Relaxed point defects in CdBe4Po3Te2 (Imm2)

Each is one defect in a periodic cell, named by the atoms that it adds and removes. Nearby atoms may have rearranged, and its site needn't be the most stable one. Unless it was free, the lattice is the bulk crystal's, which may come from another functional.

One interstitial H atom (Be20Cd5HPo15Te10, charge +1), loosely relaxed in r2SCAN:
51
Lattice="-8.3504 0 -5.9481 -2.0876 10.6181 -2.974 4.1752 0 -11.8962" pbc="T T T"
Cd -5.98 10.594 -20.494
Be -4.207 4.409 -17.922
Be -4.204 8.253 -17.821
Po -4.06 10.592 -16.759
Po -4.218 2.469 -16.274
Te -4.217 6.313 -16.314
Be -6.305 6.175 -14.909
Be -2.13 6.165 -14.927
Cd -6.2 10.592 -14.854
Be -2.111 2.31 -14.849
Cd -2.106 10.596 -14.642
Te 2.045 4.264 -13.36
Te -6.3 4.259 -13.336
Te -2.117 4.257 -13.34
Po -2.128 8.117 -13.294
Po 2.034 8.101 -13.292
Po -6.304 8.166 -13.331
Be -4.213 4.382 -11.942
Be -0.037 4.404 -11.949
Be -8.4 8.247 -11.897
Be -4.236 8.257 -11.876
Be -0.057 8.276 -11.85
Po -8.354 10.59 -10.823
Po -4.187 10.593 -10.836
Po 0.026 10.598 -10.809
Po -4.21 2.4 -10.361
Te -8.399 6.307 -10.39
Te -4.221 6.307 -10.375
Te -0.036 6.32 -10.363
Po -0.031 2.456 -10.32
Be -6.311 6.156 -9.008
Be -2.133 6.173 -8.981
Be -6.303 2.308 -8.926
Be -2.142 2.303 -8.909
Be 2.043 2.297 -8.88
Cd -6.239 10.598 -8.873
Cd -2.09 10.596 -8.904
Te -6.306 4.258 -7.418
Te -2.132 4.261 -7.408
Po -6.331 8.13 -7.414
Po -2.132 8.157 -7.388
Be -4.218 4.407 -6.03
Be -0.048 4.383 -6.01
Be -4.243 8.195 -6.01
Po -4.346 10.597 -4.968
H -2.532 10.609 -4.676
Po -4.237 2.442 -4.44
Po -0.039 2.408 -4.414
Te -4.227 6.317 -4.435
Be -2.125 6.167 -3.061
Be -2.151 2.37 -3.037

One interstitial H atom (Be20Cd5HPo15Te10, charge -1), loosely relaxed in r2SCAN:
51
Lattice="-8.3504 0 -5.9481 -2.0876 10.6181 -2.974 4.1752 0 -11.8962" pbc="T T T"
Be -4.193 4.99 -18.259
Be -4.203 7.36 -18.329
Cd -4.175 0.09 -17.662
Po -4.192 10.611 -16.941
Po -4.187 2.55 -16.328
Te -4.207 6.352 -16.153
Be -6.321 6.211 -14.865
Be -2.091 6.234 -14.869
Be -2.178 2.327 -14.796
Te 1.99 4.283 -13.394
Po 1.987 8.154 -13.37
Te -6.286 4.269 -13.328
Te -2.105 4.316 -13.324
Po -6.291 8.222 -13.316
Po -2.09 8.255 -13.334
Cd -0.137 0.06 -11.971
Cd -4.028 0.022 -11.936
Be -4.183 4.41 -11.948
Be -0.035 4.4 -11.926
Be -8.366 8.304 -11.868
Be -4.181 8.313 -11.909
Be -0.035 8.319 -11.855
Po -8.422 10.616 -10.798
Po -4.172 2.427 -10.359
Te -8.374 6.345 -10.368
Te -0.02 6.346 -10.364
Te -4.152 6.351 -10.419
Po 0.008 2.427 -10.339
Be -6.196 6.213 -9.025
Be -2.097 6.209 -8.972
Be -6.264 2.297 -8.928
Be -2.084 2.325 -8.918
Be 2.137 2.296 -8.925
Po -2.117 0.01 -7.834
Po 2.096 0.003 -7.794
Te -6.199 4.276 -7.469
Te -2.088 4.286 -7.402
Po -6.232 8.189 -7.436
Po -2.108 8.177 -7.363
H -8.369 6.168 -7.183
Be -4.181 4.39 -6.012
Be -0.01 4.417 -5.985
Cd -0.017 0.005 -5.901
Cd -4.238 0.05 -5.914
Be -4.205 8.319 -5.934
Po -4.151 10.616 -4.82
Te -4.249 6.339 -4.473
Po -0.025 2.447 -4.391
Po -4.221 2.453 -4.381
Be -2.208 6.198 -3.077
Be -2.129 2.288 -2.961

One interstitial H atom (Be20Cd5HPo15Te10, atomic moments summing to 0.6 μB), loosely relaxed in r2SCAN:
51
Lattice="-8.3504 0 -5.9481 -2.0876 10.6181 -2.974 4.1752 0 -11.8962" pbc="T T T"
Be -4.2 4.413 -17.965
Be -4.175 8.327 -17.884
Po -4.075 10.616 -16.723
Po -4.17 2.453 -16.361
Te -4.21 6.351 -16.403
Be -6.298 6.224 -14.997
Be -2.129 6.189 -15.008
Be -2.084 2.278 -14.91
Cd -1.794 10.616 -14.865
Te -6.287 4.299 -13.437
Te -2.121 4.271 -13.434
Te 2.064 4.268 -13.438
Po -2.127 8.142 -13.403
Po -6.322 8.202 -13.388
Po 2.085 8.165 -13.389
Be -4.213 4.39 -12.024
Be -0.034 4.408 -12.041
Be -4.217 8.28 -11.982
Be -0.024 8.267 -11.979
Cd -4.174 0 -11.944
Cd 3.832 0.004 -11.9
Be -8.411 8.333 -11.935
H 2.059 0.028 -11.074
Po -4.201 10.613 -10.924
Te -8.401 6.342 -10.474
Te -4.214 6.327 -10.469
Te -0.026 6.33 -10.465
Po -4.234 2.415 -10.417
Po -0.037 2.471 -10.425
Be -6.316 6.183 -9.086
Be -2.113 6.184 -9.087
Be -6.318 2.288 -8.962
Be -2.131 2.323 -9.012
Be 2.071 2.353 -9.006
Cd -6.294 10.616 -8.988
Po 2.109 0.003 -7.955
Po -6.405 0.003 -7.801
Te -6.308 4.284 -7.495
Te -2.121 4.283 -7.5
Po -6.312 8.156 -7.5
Po -2.101 8.156 -7.495
Be -4.219 4.421 -6.104
Be -0.024 4.43 -6.109
Be -4.21 8.214 -6.109
Cd 0.013 -0.001 -6.029
Po -4.208 10.611 -5.267
Po -4.218 2.454 -4.521
Po 0.002 2.458 -4.532
Te -4.208 6.339 -4.516
Be -2.105 2.388 -3.142
Be -2.113 6.199 -3.104
